Relaxed crystal structures

In2O (P-3m1), relaxed in HSE06+D3:
{"group": "P-3m1", "cell": {"a": 3.14, "c": 6.404}, "sites": [["O", "1a", 0, 0, 0], ["In", "2d", "1/3", "2/3", 0.244]]}

Ca2Si (P-3m1), relaxed in HSE06+D3:
{"group": "P-3m1", "cell": {"a": 4.759, "c": 4.139}, "sites": [["Si", "1a", 0, 0, 0], ["Ca", "2d", "1/3", "2/3", 0.2651]]}
